Relaxed surfaces of Nb5Sc2Ga3Al20 (Amm2)

Miller indices refer to the conventional cell with roughly a = 3.9 Å, b = 3.9 Å, c = 64.6 Å. A slab's termination, or an adsorbate's site, needn't be the most stable one. Unless it was free, the lattice is the bulk crystal's, which may come from another functional.

A (001) slab (20 Al, 3 Ga, 5 Nb and 2 Sc atoms), relaxed in RPBE with the first 16 atoms held:
30
Lattice="3.9095 0 0 0 3.9199 0 0 0 45.6507" pbc="T T F"
Ga 1.955 0 6.1
Al 0 1.96 6.268
Al 0 0 8.389
Al 1.955 1.96 8.391
Sc 1.955 0 10.627
Ga 0 1.96 10.796
Al 0 0 12.964
Al 1.955 1.96 12.97
Al 1.955 0 15.1
Nb 0 1.96 15.124
Al 0 0 17.288
Al 1.955 1.96 17.288
Nb 1.955 0 19.45
Al 0 1.96 19.454
Al 0 0 21.614
Al 1.955 1.96 21.615
Al 1.955 0 23.78
Nb 0 1.96 23.776
Al 0 0 25.943
Al 1.955 1.96 25.942
Nb 1.955 0 28.103
Al 0 1.96 28.111
Al 0 0 30.274
Al 1.955 1.96 30.274
Nb 0 1.96 32.421
Al 1.955 0 32.473
Al 0 0 34.603
Al 1.955 1.96 34.603
Ga 0 1.96 36.659
Sc 1.955 0 36.95

A (001) slab (20 Al, 3 Ga, 5 Nb and 2 Sc atoms), relaxed in RPBE with the first 16 atoms held:
30
Lattice="3.9095 0 0 0 3.9199 0 0 0 45.6507" pbc="T T F"
Sc 1.955 0 6.198
Ga 0 1.96 6.49
Al 0 0 8.549
Al 1.955 1.96 8.549
Al 1.955 0 10.709
Nb 0 1.96 10.719
Al 0 0 12.886
Al 1.955 1.96 12.887
Nb 1.955 0 15.045
Al 0 1.96 15.055
Al 0 0 17.212
Al 1.955 1.96 17.213
Al 1.955 0 19.376
Nb 0 1.96 19.373
Al 0 0 21.536
Al 1.955 1.96 21.536
Nb 1.955 0 23.699
Al 0 1.96 23.707
Al 0 0 25.868
Al 1.955 1.96 25.869
Nb 0 1.96 28.032
Al 1.955 0 28.074
Al 0 0 30.197
Al 1.955 1.96 30.197
Sc 1.955 0 32.525
Ga 0 1.96 32.506
Al 0 0 34.782
Al 1.955 1.96 34.78
Al 0 1.96 36.903
Ga 1.955 0 37.068

A (001) slab with H added as an adsorbate (80 Al, 12 Ga, 1 H, 20 Nb and 8 Sc atoms), relaxed in RPBE with the first 64 atoms held:
121
Lattice="0 7.8397 0 -7.819 -3.9199 0 0 0 45.6507" pbc="T T F"
Ga -5.864 0 6.1
Ga -1.955 0 6.1
Ga -5.864 3.92 6.1
Ga -1.955 3.92 6.1
Al -3.909 -1.96 6.268
Al -3.909 1.96 6.268
Al 0 1.96 6.268
Al 0 5.88 6.268
Al -5.864 -1.96 8.391
Al -3.909 0 8.389
Al 0 0 8.389
Al -5.864 1.96 8.391
Al -1.955 1.96 8.391
Al -3.909 3.92 8.389
Al 0 3.92 8.389
Al -1.955 5.88 8.391
Sc -5.864 0 10.627
Sc -1.955 0 10.627
Sc -5.864 3.92 10.627
Sc -1.955 3.92 10.627
Ga -3.909 -1.96 10.796
Ga -3.909 1.96 10.796
Ga 0 1.96 10.796
Ga 0 5.88 10.796
Al -5.864 -1.96 12.97
Al -3.909 0 12.964
Al 0 0 12.964
Al -5.864 1.96 12.97
Al -1.955 1.96 12.97
Al -3.909 3.92 12.964
Al 0 3.92 12.964
Al -1.955 5.88 12.97
Nb -3.909 -1.96 15.124
Al -5.864 0 15.1
Al -1.955 0 15.1
Nb -3.909 1.96 15.124
Nb 0 1.96 15.124
Al -5.864 3.92 15.1
Al -1.955 3.92 15.1
Nb 0 5.88 15.124
Al -5.864 -1.96 17.288
Al -3.909 0 17.288
Al 0 0 17.288
Al -5.864 1.96 17.288
Al -1.955 1.96 17.288
Al -3.909 3.92 17.288
Al 0 3.92 17.288
Al -1.955 5.88 17.288
Nb -5.864 0 19.45
Nb -1.955 0 19.45
Nb -5.864 3.92 19.45
Nb -1.955 3.92 19.45
Al -3.909 -1.96 19.454
Al -3.909 1.96 19.454
Al 0 1.96 19.454
Al 0 5.88 19.454
Al -5.864 -1.96 21.615
Al -3.909 0 21.614
Al 0 0 21.614
Al -5.864 1.96 21.615
Al -1.955 1.96 21.615
Al -3.909 3.92 21.614
Al 0 3.92 21.614
Al -1.955 5.88 21.615
Nb -3.91 -1.961 23.776
Al -5.865 -0.001 23.778
Al -1.956 -0.001 23.778
Nb -3.91 1.959 23.776
Nb -0.001 1.959 23.776
Al -5.865 3.919 23.778
Al -1.956 3.919 23.778
Nb -0.001 5.879 23.776
Al -5.866 -1.961 25.94
Al -3.911 -0.002 25.941
Al -5.866 1.958 25.94
Al -1.957 1.959 25.94
Al -3.911 3.918 25.941
Al -0.002 3.918 25.942
Al -1.956 5.878 25.94
Al -0.002 7.838 25.941
Nb -5.867 -0.003 28.104
Nb -1.958 -0.003 28.102
Al -3.912 1.957 28.108
Al -0.003 1.957 28.108
Nb -5.867 3.917 28.103
Nb -1.957 3.918 28.104
Al -3.912 5.877 28.107
Al -0.002 5.878 28.107
Al -5.869 -1.965 30.272
Al -3.912 -0.003 30.27
Al -5.868 1.958 30.272
Al -1.957 1.955 30.271
Al -3.913 3.916 30.27
Al -0.004 3.916 30.268
Al -1.957 5.878 30.272
Al -0.003 7.836 30.27
Nb -3.913 1.955 32.421
Nb -0.004 1.959 32.421
Nb -3.914 5.876 32.423
Nb -0.004 5.872 32.421
Al -5.858 -0.005 32.461
Al -1.959 -0.005 32.48
Al -5.867 3.915 32.48
Al -1.969 3.916 32.461
Al -5.845 -1.96 34.597
Al -3.898 -0.005 34.621
Al -5.844 1.951 34.596
Al -1.984 1.96 34.597
Al -3.929 3.915 34.622
Al -0.005 3.914 34.562
Al -1.983 5.87 34.597
Al -0.005 7.834 34.588
Ga -0.006 2.03 36.585
Ga -0.006 5.803 36.581
Ga -3.915 1.955 36.719
Ga -3.915 5.875 36.723
Sc -5.85 -0.004 36.945
Sc -1.98 3.915 36.946
Sc -1.837 -0.005 36.976
Sc -5.993 3.915 36.975
H -0.006 7.823 37.95

A (001) slab with H added as an adsorbate (80 Al, 12 Ga, 1 H, 20 Nb and 8 Sc atoms), relaxed in RPBE with the first 64 atoms held:
121
Lattice="0 7.8397 0 -7.819 -3.9199 0 0 0 45.6507" pbc="T T F"
Sc -5.864 0 6.198
Sc -1.955 0 6.198
Sc -5.864 3.92 6.198
Sc -1.955 3.92 6.198
Ga -3.909 -1.96 6.49
Ga -3.909 1.96 6.49
Ga 0 1.96 6.49
Ga 0 5.88 6.49
Al -5.864 -1.96 8.549
Al -3.909 0 8.549
Al 0 0 8.549
Al -5.864 1.96 8.549
Al -1.955 1.96 8.549
Al -3.909 3.92 8.549
Al 0 3.92 8.549
Al -1.955 5.88 8.549
Nb -3.909 -1.96 10.719
Al -5.864 0 10.709
Al -1.955 0 10.709
Nb -3.909 1.96 10.719
Nb 0 1.96 10.719
Al -5.864 3.92 10.709
Al -1.955 3.92 10.709
Nb 0 5.88 10.719
Al -5.864 -1.96 12.887
Al -3.909 0 12.886
Al 0 0 12.886
Al -5.864 1.96 12.887
Al -1.955 1.96 12.887
Al -3.909 3.92 12.886
Al 0 3.92 12.886
Al -1.955 5.88 12.887
Nb -5.864 0 15.045
Nb -1.955 0 15.045
Nb -5.864 3.92 15.045
Nb -1.955 3.92 15.045
Al -3.909 -1.96 15.055
Al -3.909 1.96 15.055
Al 0 1.96 15.055
Al 0 5.88 15.055
Al -5.864 -1.96 17.213
Al -3.909 0 17.212
Al 0 0 17.212
Al -5.864 1.96 17.213
Al -1.955 1.96 17.213
Al -3.909 3.92 17.212
Al 0 3.92 17.212
Al -1.955 5.88 17.213
Nb -3.909 -1.96 19.373
Al -5.864 0 19.376
Al -1.955 0 19.376
Nb -3.909 1.96 19.373
Nb 0 1.96 19.373
Al -5.864 3.92 19.376
Al -1.955 3.92 19.376
Nb 0 5.88 19.373
Al -5.864 -1.96 21.536
Al -3.909 0 21.536
Al 0 0 21.536
Al -5.864 1.96 21.536
Al -1.955 1.96 21.536
Al -3.909 3.92 21.536
Al 0 3.92 21.536
Al -1.955 5.88 21.536
Al -3.91 -1.96 23.704
Nb -5.864 0 23.7
Nb -1.955 0 23.7
Al -3.909 1.96 23.704
Al 0 1.96 23.704
Nb -5.864 3.92 23.7
Nb -1.955 3.92 23.7
Al 0 5.88 23.705
Al -5.866 -1.96 25.866
Al -3.909 0 25.864
Al 0 0 25.865
Al -5.865 1.96 25.867
Al -1.953 1.96 25.866
Al -3.909 3.92 25.864
Al 0 3.92 25.865
Al -1.954 5.88 25.867
Nb -3.91 -1.96 28.032
Nb -3.909 1.96 28.032
Nb 0 1.96 28.032
Nb 0 5.88 28.029
Al -5.865 0 28.065
Al -1.954 0 28.065
Al -5.865 3.92 28.065
Al -1.954 3.92 28.065
Al -5.867 -1.96 30.193
Al -3.909 0 30.193
Al -5.864 1.96 30.194
Al -1.952 1.96 30.193
Al -3.909 3.92 30.193
Al 0 3.926 30.194
Al -1.955 5.88 30.194
Al 0 7.833 30.194
Ga -3.91 -1.96 32.486
Sc -5.864 0.003 32.519
Sc -1.955 -0.003 32.519
Ga -3.909 1.96 32.486
Ga 0 1.96 32.485
Sc -5.864 3.916 32.519
Sc -1.955 3.923 32.519
Ga 0 5.88 32.496
Al -5.855 -1.96 34.742
Al -5.852 1.96 34.749
Al -1.964 1.96 34.742
Al 0 3.945 34.749
Al -1.967 5.88 34.749
Al 0 7.814 34.749
Al -3.909 0 34.752
Al -3.909 3.92 34.752
Al 0 1.96 36.688
Al -4.053 -1.96 36.895
Al -3.766 1.96 36.895
Al 0 5.88 36.886
Ga -2.025 -0.139 37.01
Ga -5.794 0.139 37.01
Ga -5.794 3.781 37.01
Ga -2.025 4.059 37.01
H 0 1.96 38.298

A (001) slab with N added as an adsorbate (80 Al, 12 Ga, 1 N, 20 Nb and 8 Sc atoms), relaxed in RPBE with the first 64 atoms held:
121
Lattice="0 7.8397 0 -7.819 -3.9199 0 0 0 45.6507" pbc="T T F"
Ga -5.864 0 6.1
Ga -1.955 0 6.1
Ga -5.864 3.92 6.1
Ga -1.955 3.92 6.1
Al -3.909 -1.96 6.268
Al -3.909 1.96 6.268
Al 0 1.96 6.268
Al 0 5.88 6.268
Al -5.864 -1.96 8.391
Al -3.909 0 8.389
Al 0 0 8.389
Al -5.864 1.96 8.391
Al -1.955 1.96 8.391
Al -3.909 3.92 8.389
Al 0 3.92 8.389
Al -1.955 5.88 8.391
Sc -5.864 0 10.627
Sc -1.955 0 10.627
Sc -5.864 3.92 10.627
Sc -1.955 3.92 10.627
Ga -3.909 -1.96 10.796
Ga -3.909 1.96 10.796
Ga 0 1.96 10.796
Ga 0 5.88 10.796
Al -5.864 -1.96 12.97
Al -3.909 0 12.964
Al 0 0 12.964
Al -5.864 1.96 12.97
Al -1.955 1.96 12.97
Al -3.909 3.92 12.964
Al 0 3.92 12.964
Al -1.955 5.88 12.97
Nb -3.909 -1.96 15.124
Al -5.864 0 15.1
Al -1.955 0 15.1
Nb -3.909 1.96 15.124
Nb 0 1.96 15.124
Al -5.864 3.92 15.1
Al -1.955 3.92 15.1
Nb 0 5.88 15.124
Al -5.864 -1.96 17.288
Al -3.909 0 17.288
Al 0 0 17.288
Al -5.864 1.96 17.288
Al -1.955 1.96 17.288
Al -3.909 3.92 17.288
Al 0 3.92 17.288
Al -1.955 5.88 17.288
Nb -5.864 0 19.45
Nb -1.955 0 19.45
Nb -5.864 3.92 19.45
Nb -1.955 3.92 19.45
Al -3.909 -1.96 19.454
Al -3.909 1.96 19.454
Al 0 1.96 19.454
Al 0 5.88 19.454
Al -5.864 -1.96 21.615
Al -3.909 0 21.614
Al 0 0 21.614
Al -5.864 1.96 21.615
Al -1.955 1.96 21.615
Al -3.909 3.92 21.614
Al 0 3.92 21.614
Al -1.955 5.88 21.615
Nb -3.909 -1.96 23.776
Al -5.864 -0.001 23.778
Al -1.955 0 23.778
Nb -3.91 1.96 23.776
Nb -0.001 1.96 23.776
Al -5.864 3.92 23.778
Al -1.955 3.92 23.778
Nb 0.001 5.88 23.776
Al -5.864 -1.96 25.941
Al -3.909 -0.001 25.942
Al -0.001 0.001 25.942
Al -5.865 1.96 25.94
Al -1.956 1.96 25.941
Al -3.909 3.921 25.942
Al -0.001 3.919 25.942
Al -1.954 5.88 25.941
Nb -5.865 -0.004 28.104
Nb -1.955 0 28.104
Al -7.818 1.96 28.104
Al -3.911 1.96 28.105
Al -0.002 1.96 28.111
Nb -5.865 3.924 28.104
Nb -1.955 3.92 28.104
Al -3.908 5.88 28.111
Al -5.865 -1.96 30.277
Al -3.909 0.003 30.268
Al -5.865 1.96 30.264
Al -1.953 1.96 30.272
Al -3.909 3.917 30.268
Al -0.001 3.923 30.268
Al -1.958 5.88 30.272
Al -0.001 7.837 30.268
Nb -3.899 1.96 32.399
Nb -0.011 5.88 32.399
Nb -7.804 -1.96 32.465
Nb -3.926 -1.96 32.465
Al -5.865 0.011 32.472
Al -1.955 0 32.474
Al -5.865 3.909 32.472
Al -1.955 3.92 32.474
Al -5.864 1.96 34.548
Al -5.865 -1.96 34.601
Al -3.888 0.033 34.571
Al -1.9 1.96 34.625
Al -3.888 3.887 34.571
Al -0.023 3.953 34.57
Al -2.011 5.88 34.623
Al -0.023 7.807 34.57
N -5.865 -1.96 36.62
Ga -3.858 1.96 36.59
Ga -0.05 5.88 36.581
Sc -1.954 -0.002 36.94
Sc -5.867 0.087 36.924
Sc -5.867 3.832 36.924
Sc -1.954 3.922 36.94
Ga -0.068 1.96 37.221
Ga -3.847 5.88 37.22

A (001) slab with N added as an adsorbate (80 Al, 12 Ga, 1 N, 20 Nb and 8 Sc atoms), relaxed in RPBE with the first 64 atoms held:
121
Lattice="0 7.8397 0 -7.819 -3.9199 0 0 0 45.6507" pbc="T T F"
Sc -5.864 0 6.198
Sc -1.955 0 6.198
Sc -5.864 3.92 6.198
Sc -1.955 3.92 6.198
Ga -3.909 -1.96 6.49
Ga -3.909 1.96 6.49
Ga 0 1.96 6.49
Ga 0 5.88 6.49
Al -5.864 -1.96 8.549
Al -3.909 0 8.549
Al 0 0 8.549
Al -5.864 1.96 8.549
Al -1.955 1.96 8.549
Al -3.909 3.92 8.549
Al 0 3.92 8.549
Al -1.955 5.88 8.549
Nb -3.909 -1.96 10.719
Al -5.864 0 10.709
Al -1.955 0 10.709
Nb -3.909 1.96 10.719
Nb 0 1.96 10.719
Al -5.864 3.92 10.709
Al -1.955 3.92 10.709
Nb 0 5.88 10.719
Al -5.864 -1.96 12.887
Al -3.909 0 12.886
Al 0 0 12.886
Al -5.864 1.96 12.887
Al -1.955 1.96 12.887
Al -3.909 3.92 12.886
Al 0 3.92 12.886
Al -1.955 5.88 12.887
Nb -5.864 0 15.045
Nb -1.955 0 15.045
Nb -5.864 3.92 15.045
Nb -1.955 3.92 15.045
Al -3.909 -1.96 15.055
Al -3.909 1.96 15.055
Al 0 1.96 15.055
Al 0 5.88 15.055
Al -5.864 -1.96 17.213
Al -3.909 0 17.212
Al 0 0 17.212
Al -5.864 1.96 17.213
Al -1.955 1.96 17.213
Al -3.909 3.92 17.212
Al 0 3.92 17.212
Al -1.955 5.88 17.213
Nb -3.909 -1.96 19.373
Al -5.864 0 19.376
Al -1.955 0 19.376
Nb -3.909 1.96 19.373
Nb 0 1.96 19.373
Al -5.864 3.92 19.376
Al -1.955 3.92 19.376
Nb 0 5.88 19.373
Al -5.864 -1.96 21.536
Al -3.909 0 21.536
Al 0 0 21.536
Al -5.864 1.96 21.536
Al -1.955 1.96 21.536
Al -3.909 3.92 21.536
Al 0 3.92 21.536
Al -1.955 5.88 21.536
Al -3.91 -1.96 23.711
Nb -5.864 0 23.695
Nb -1.954 0 23.696
Al -3.909 1.96 23.712
Al 0 1.96 23.711
Nb -5.864 3.92 23.695
Nb -1.955 3.92 23.696
Al 0 5.88 23.712
Al -5.864 -1.96 25.868
Al -3.909 0 25.868
Al 0.001 0 25.867
Al -5.864 1.959 25.869
Al -1.954 1.96 25.867
Al -3.91 3.92 25.867
Al 0 3.92 25.868
Al -1.955 5.88 25.867
Nb -7.816 1.961 28.029
Nb -3.912 1.961 28.029
Nb -0.001 1.959 28.026
Nb -3.909 5.879 28.026
Al -5.864 0 28.08
Al -1.955 0 28.075
Al -5.864 3.921 28.08
Al -1.955 3.92 28.075
Al -5.864 -1.963 30.195
Al -7.815 0 30.199
Al -3.913 0 30.199
Al -5.864 1.965 30.211
Al -1.959 1.96 30.189
Al -7.816 3.919 30.201
Al -3.912 3.919 30.201
Al -1.95 5.879 30.189
Ga -7.806 -1.955 32.517
Ga -3.922 -1.955 32.517
Sc -5.864 0.021 32.527
Sc -1.964 -0.008 32.51
Sc -1.945 3.912 32.51
Ga -3.901 1.962 32.641
Sc -5.864 3.918 32.552
Ga -0.008 5.882 32.641
Al -5.864 -1.883 34.724
Al -1.896 1.965 34.716
Al -2.013 5.884 34.716
Al -3.883 0.033 34.777
Al -0.028 0.005 34.761
Al -5.864 1.943 34.849
Al -3.881 3.925 34.761
Al -0.027 3.953 34.777
Al -3.599 2.046 36.85
Ga -5.864 4.107 36.88
Al -0.31 5.966 36.85
Al -7.331 -1.185 37.247
Al -4.398 -1.185 37.247
Ga -1.207 0.741 37.254
Ga -2.703 4.661 37.254
Ga -5.864 1.354 37.978
N -5.864 -0.548 38.162

A (001) slab (80 Al, 12 Ga, 20 Nb and 8 Sc atoms), relaxed in RPBE with the first 64 atoms held:
120
Lattice="0 7.8397 0 -7.819 -3.9199 0 0 0 45.6507" pbc="T T F"
Ga -5.864 0 6.1
Ga -1.955 0 6.1
Ga -5.864 3.92 6.1
Ga -1.955 3.92 6.1
Al -3.909 -1.96 6.268
Al -3.909 1.96 6.268
Al 0 1.96 6.268
Al 0 5.88 6.268
Al -5.864 -1.96 8.391
Al -3.909 0 8.389
Al 0 0 8.389
Al -5.864 1.96 8.391
Al -1.955 1.96 8.391
Al -3.909 3.92 8.389
Al 0 3.92 8.389
Al -1.955 5.88 8.391
Sc -5.864 0 10.627
Sc -1.955 0 10.627
Sc -5.864 3.92 10.627
Sc -1.955 3.92 10.627
Ga -3.909 -1.96 10.796
Ga -3.909 1.96 10.796
Ga 0 1.96 10.796
Ga 0 5.88 10.796
Al -5.864 -1.96 12.97
Al -3.909 0 12.964
Al 0 0 12.964
Al -5.864 1.96 12.97
Al -1.955 1.96 12.97
Al -3.909 3.92 12.964
Al 0 3.92 12.964
Al -1.955 5.88 12.97
Nb -3.909 -1.96 15.124
Al -5.864 0 15.1
Al -1.955 0 15.1
Nb -3.909 1.96 15.124
Nb 0 1.96 15.124
Al -5.864 3.92 15.1
Al -1.955 3.92 15.1
Nb 0 5.88 15.124
Al -5.864 -1.96 17.288
Al -3.909 0 17.288
Al 0 0 17.288
Al -5.864 1.96 17.288
Al -1.955 1.96 17.288
Al -3.909 3.92 17.288
Al 0 3.92 17.288
Al -1.955 5.88 17.288
Nb -5.864 0 19.45
Nb -1.955 0 19.45
Nb -5.864 3.92 19.45
Nb -1.955 3.92 19.45
Al -3.909 -1.96 19.454
Al -3.909 1.96 19.454
Al 0 1.96 19.454
Al 0 5.88 19.454
Al -5.864 -1.96 21.615
Al -3.909 0 21.614
Al 0 0 21.614
Al -5.864 1.96 21.615
Al -1.955 1.96 21.615
Al -3.909 3.92 21.614
Al 0 3.92 21.614
Al -1.955 5.88 21.615
Nb -3.909 -1.96 23.779
Al -5.864 0 23.782
Al -1.955 0 23.782
Nb -3.909 1.96 23.779
Nb 0 1.96 23.779
Al -5.864 3.92 23.782
Al -1.955 3.92 23.782
Nb 0 5.88 23.779
Al -5.864 -1.96 25.947
Al -3.91 0 25.948
Al 0 0 25.948
Al -5.864 1.96 25.946
Al -1.955 1.96 25.947
Al -3.91 3.92 25.948
Al 0 3.92 25.948
Al -1.955 5.88 25.947
Al -3.909 -1.96 28.122
Nb -5.864 -0.001 28.11
Nb -1.955 0 28.111
Al -3.91 1.96 28.12
Al -0.001 1.96 28.122
Nb -5.864 3.92 28.11
Nb -1.955 3.92 28.111
Al 0.001 5.88 28.12
Al -5.864 -1.96 30.283
Al -3.91 0.001 30.284
Al -5.864 1.96 30.285
Al -1.956 1.96 30.284
Al -3.91 3.919 30.284
Al 0 3.921 30.284
Al -1.954 5.88 30.284
Al 0 7.839 30.284
Nb -3.909 -1.96 32.435
Nb -3.91 1.96 32.434
Nb -0.001 1.96 32.435
Nb 0 5.88 32.434
Al -5.864 -0.001 32.497
Al -1.955 0 32.496
Al -5.864 3.921 32.497
Al -1.955 3.92 32.496
Al -5.864 -1.96 34.622
Al -3.91 -0.004 34.62
Al 0 0.004 34.62
Al -5.864 1.96 34.619
Al -1.956 1.96 34.62
Al -3.91 3.924 34.62
Al 0 3.915 34.62
Al -1.954 5.88 34.619
Ga -3.909 -1.96 36.697
Ga -3.91 1.96 36.666
Ga -0.001 1.96 36.699
Ga 0.001 5.88 36.666
Sc -5.864 -0.002 36.969
Sc -1.955 0 36.969
Sc -5.864 3.922 36.969
Sc -1.955 3.92 36.969
